Relaxed surfaces of LiMo3B8 (C2/m)

Miller indices refer to the conventional cell with roughly a = 7.2 Å, b = 5.2 Å, c = 6.1 Å, beta = 115.1°. A slab's termination, or an adsorbate's site, needn't be the most stable one. Unless it was free, the lattice is the bulk crystal's, which may come from another functional.

A (110) slab (24 B, 3 Li and 9 Mo atoms), relaxed in r2SCAN with the first 12 atoms held:
36
Lattice="4.4075 0 0 2.0437 5.7043 0 0 0 25.4292" pbc="T T F"
B 3.683 5.147 11.347
B 2.633 2.326 11.367
Mo 4.824 1.55 11.732
Mo 5.885 4.329 11.683
B 3.668 3.552 12.048
B 2.618 0.732 12.068
B 3.649 0.363 13.422
B 4.69 3.186 13.39
Li 2.49 2.386 13.736
Mo 3.512 5.238 13.736
B 5.739 4.41 14.05
B 4.699 1.586 14.082
B 2.775 0.627 7.365
B 3.795 3.509 7.39
B 3.89 1.851 7.636
Mo 1.665 2.651 7.803
B 4.91 4.698 7.836
Mo 2.672 5.523 7.814
B 4.936 1.484 9.342
B 1.546 4.311 9.333
Mo 2.777 0.645 9.729
Li 3.787 3.487 9.685
B 1.588 2.7 10.019
B 2.608 5.534 10.003
B 2.377 4.026 15.413
B 1.34 1.205 15.451
Mo 3.543 0.368 15.702
Mo 4.537 3.272 15.734
B 2.371 2.405 16.157
B 3.399 5.352 16.213
B 3.436 2.056 17.645
Mo 2.214 4.127 17.598
B 4.383 4.961 17.787
B 3.409 0.453 18.006
B 4.382 3.348 18.065
Li 1.197 1.298 18.257

A (20-1) slab (48 B, 6 Li and 18 Mo atoms), relaxed in r2SCAN:
72
Lattice="6.1747 0 0 1.7673 9.4569 0 0 0 25.0609" pbc="T T F"
Li 0.242 0.116 7.171
B 2.543 0.244 7.859
B 1.829 1.798 7.868
B 6.526 4.974 7.877
B 5.796 6.519 7.867
Mo 4.046 1.898 8.397
B 6.414 2.03 8.421
B 5.663 3.633 8.431
Mo 1.833 6.597 8.388
B 4.221 6.728 8.425
B 3.474 8.335 8.411
Mo 1.811 3.716 9.162
Mo 5.776 8.455 9.16
B 5.659 0.719 9.416
B 4.185 3.879 9.401
B 3.455 5.439 9.398
B 1.982 8.597 9.413
Mo 1.767 0.823 10.002
Mo 5.75 5.558 10.007
B 4.167 0.969 10.38
B 3.425 2.571 10.382
B 1.966 5.696 10.38
B 7.391 7.298 10.378
Li 5.723 2.671 10.719
Li 3.521 7.392 10.712
B 1.811 2.772 11.213
B 1.085 4.33 11.212
B 5.78 7.503 11.213
B 5.055 9.062 11.214
Mo 3.466 4.493 11.64
Mo 7.442 9.223 11.638
B 1.073 1.453 12.112
B 5.772 4.613 12.108
B 5.039 6.182 12.109
B 3.569 9.343 12.113
Mo 3.42 1.591 12.532
Mo 1.206 6.32 12.529
B 3.553 6.458 12.949
B 2.824 8.025 12.948
B 5.761 1.73 12.952
B 5.029 3.298 12.952
Mo 1.16 3.418 13.421
Mo 5.126 8.145 13.423
B 5.02 0.409 13.848
B 3.54 3.582 13.849
B 2.814 5.139 13.848
B 7.513 8.306 13.847
Li 1.105 0.519 14.349
Li 5.077 5.24 14.342
B 3.409 0.613 14.683
B 2.659 2.216 14.681
B 1.201 5.341 14.678
B 6.633 6.943 14.681
Mo 5.05 2.353 15.054
Mo 2.858 7.088 15.059
B 5.142 7.193 15.645
B 4.411 8.771 15.648
B 1.17 2.472 15.663
B 6.615 4.032 15.66
Mo 2.814 4.195 15.899
Mo 6.792 8.913 15.901
B 0.404 1.183 16.636
B 5.137 4.278 16.629
B 4.387 5.882 16.64
B 2.919 9.033 16.65
Mo 2.792 1.314 16.673
Mo 6.755 6.013 16.664
B 5.005 1.392 17.194
B 4.274 2.937 17.184
B 2.796 6.114 17.193
B 2.082 7.667 17.202
Li 4.384 7.795 17.89

A (111) slab (32 B, 4 Li and 12 Mo atoms), relaxed in r2SCAN with the first 18 atoms held:
48
Lattice="4.4075 0 0 -1.0436 7.9273 0 0 0 25.7303" pbc="T T F"
B -0.435 3.452 10.875
Mo 1.745 4.324 11.029
B -0.482 5.197 11.184
B 0.581 0.713 11.636
Mo 2.797 1.567 11.719
B 0.595 2.442 11.849
B 0.568 5.91 12.377
Li 2.767 6.775 12.489
B 0.559 7.639 12.602
B 1.575 3.18 13.129
Mo 3.78 4.055 13.259
B 1.589 4.909 13.342
B 2.652 0.425 13.794
Mo 0.425 1.298 13.949
B 2.605 2.17 14.103
B 2.625 5.614 14.555
Mo 0.433 6.468 14.639
B 2.639 7.342 14.769
B 0.733 1.351 7.329
Mo 2.983 2.123 7.634
B 0.723 2.987 7.585
B 1.84 0.23 7.988
B 0.725 6.483 8.016
Mo 2.982 7.389 8.267
B 1.853 3.77 8.647
B 1.874 5.481 8.775
Mo -0.341 4.61 8.877
B 2.87 1.008 9.474
Li 0.71 1.873 9.602
B 2.877 2.751 9.716
B 2.867 6.203 10.213
Mo 0.688 7.074 10.329
B 2.896 7.925 10.431
B 3.703 2.871 15.294
Li 1.462 3.727 15.398
B 3.685 4.61 15.521
B 0.341 0.141 16.097
Mo 2.566 1.014 16.066
B 0.344 1.857 16.31
Mo 2.524 6.179 16.741
B 0.299 5.336 16.84
B 0.298 7.026 17.206
Mo 3.576 3.415 17.428
B 1.406 4.294 17.603
B 1.375 2.613 17.669
B 1.375 7.888 18.126
B 2.513 1.54 18.304
Li 0.25 0.703 18.637
